Relaxed structures: Ta(110) on KCl(001) (rock salt structure)

The metal film is strained to fit the substrate, and the learned potential PET-MAD placed it. DFT then relaxed the substrate's upper half and the film's two nearest planes, with the rest of the film rigid.

The substrate's slab alone (18 Cl and 18 K atoms), relaxed in r2SCAN+rVV10:
36
Lattice="-8.8178 0 0 -4.4089 -13.2268 0 0 0 27.5056" pbc="T T F"
K -11.021 -11.022 5.518
K -6.612 -11.022 5.518
Cl -8.818 -8.818 5.5
Cl -4.409 -8.818 5.5
K -11.021 -6.613 5.518
K -6.612 -6.613 5.518
Cl -8.818 -4.409 5.5
Cl -4.409 -4.409 5.5
K -6.612 -2.204 5.518
K -2.203 -2.204 5.518
Cl -4.409 0 5.5
Cl 0 0 5.5
Cl -11.022 -11.022 8.635
Cl -6.613 -11.022 8.635
K -8.818 -8.818 8.635
K -4.409 -8.818 8.635
Cl -6.613 -6.613 8.635
Cl -2.204 -6.613 8.635
K -8.818 -4.409 8.635
K -4.409 -4.409 8.635
Cl -6.613 -2.204 8.635
Cl -2.204 -2.204 8.635
K -4.409 0 8.635
K 0 0 8.635
K -10.972 -10.979 11.712
K -6.589 -11.044 11.715
Cl -8.765 -8.805 11.672
K -10.987 -6.641 11.717
K -6.582 -6.587 11.708
K -6.585 -2.235 11.72
K -2.155 -2.169 11.72
Cl -13.139 -13.217 11.787
Cl -4.412 -8.804 11.775
Cl -8.824 -4.412 11.771
Cl -4.335 -4.385 11.783
Cl -4.408 -0.023 11.773

The substrate's slab alone (18 Cl and 18 K atoms), relaxed in r2SCAN+rVV10:
36
Lattice="-8.8178 0 0 -4.4089 -13.2268 0 0 0 27.5056" pbc="T T F"
K -11.021 -11.022 5.518
K -6.612 -11.022 5.518
Cl -8.818 -8.818 5.5
Cl -4.409 -8.818 5.5
K -11.021 -6.613 5.518
K -6.612 -6.613 5.518
Cl -8.818 -4.409 5.5
Cl -4.409 -4.409 5.5
K -6.612 -2.204 5.518
K -2.203 -2.204 5.518
Cl -4.409 0 5.5
Cl 0 0 5.5
Cl -11.022 -11.022 8.635
Cl -6.613 -11.022 8.635
K -8.818 -8.818 8.635
K -4.409 -8.818 8.635
Cl -6.613 -6.613 8.635
Cl -2.204 -6.613 8.635
K -8.818 -4.409 8.635
K -4.409 -4.409 8.635
Cl -6.613 -2.204 8.635
Cl -2.204 -2.204 8.635
K -4.409 0 8.635
K 0 0 8.635
K -11.023 -11.023 11.749
K -6.614 -11.023 11.749
K -6.614 -6.614 11.749
K -2.205 -6.614 11.749
K -6.614 -2.205 11.749
K -2.205 -2.205 11.749
Cl -8.818 -8.817 11.773
Cl -4.409 -8.817 11.773
Cl -8.818 -4.409 11.773
Cl -4.409 -4.409 11.773
Cl -4.409 0 11.773
Cl 0 0 11.773

The strained film alone (60 Ta atoms), relaxed in r2SCAN+rVV10:
60
Lattice="-8.8178 0 0 -4.4089 -13.2268 0 0 0 27.5056" pbc="T T F"
Ta -6.087 -12.569 14.199
Ta -9.32 -11.687 14.199
Ta -3.736 -10.806 14.199
Ta -6.969 -9.924 14.199
Ta -10.202 -9.042 14.199
Ta -4.617 -8.16 14.199
Ta -7.851 -7.278 14.199
Ta -2.266 -6.397 14.199
Ta -5.499 -5.515 14.199
Ta -8.732 -4.633 14.199
Ta -3.148 -3.751 14.199
Ta -6.381 -2.869 14.199
Ta -0.796 -1.988 14.199
Ta -4.03 -1.106 14.199
Ta -7.263 -0.224 14.199
Ta -4.472 -13.011 16.416
Ta -7.705 -12.129 16.416
Ta -10.939 -11.247 16.416
Ta -5.354 -10.365 16.416
Ta -8.587 -9.484 16.416
Ta -3.003 -8.602 16.416
Ta -6.236 -7.72 16.416
Ta -9.469 -6.838 16.416
Ta -3.884 -5.957 16.416
Ta -7.118 -5.075 16.416
Ta -1.533 -4.193 16.416
Ta -4.766 -3.311 16.416
Ta -7.999 -2.429 16.416
Ta -2.415 -1.548 16.416
Ta -5.648 -0.666 16.416
Ta -6.089 -12.57 18.721
Ta -9.322 -11.688 18.721
Ta -3.738 -10.806 18.721
Ta -6.971 -9.925 18.721
Ta -10.204 -9.043 18.721
Ta -4.62 -8.161 18.721
Ta -7.853 -7.279 18.721
Ta -2.268 -6.397 18.721
Ta -5.501 -5.516 18.721
Ta -8.735 -4.634 18.721
Ta -3.15 -3.752 18.721
Ta -6.383 -2.87 18.721
Ta -0.798 -1.989 18.721
Ta -4.032 -1.107 18.721
Ta -7.265 -0.225 18.721
Ta -4.473 -13.011 21.051
Ta -7.706 -12.129 21.051
Ta -10.939 -11.247 21.051
Ta -5.354 -10.366 21.051
Ta -8.588 -9.484 21.051
Ta -3.003 -8.602 21.051
Ta -6.236 -7.72 21.051
Ta -9.469 -6.838 21.051
Ta -3.885 -5.957 21.051
Ta -7.118 -5.075 21.051
Ta -1.533 -4.193 21.051
Ta -4.767 -3.311 21.051
Ta -8 -2.429 21.051
Ta -2.415 -1.548 21.051
Ta -5.648 -0.666 21.051
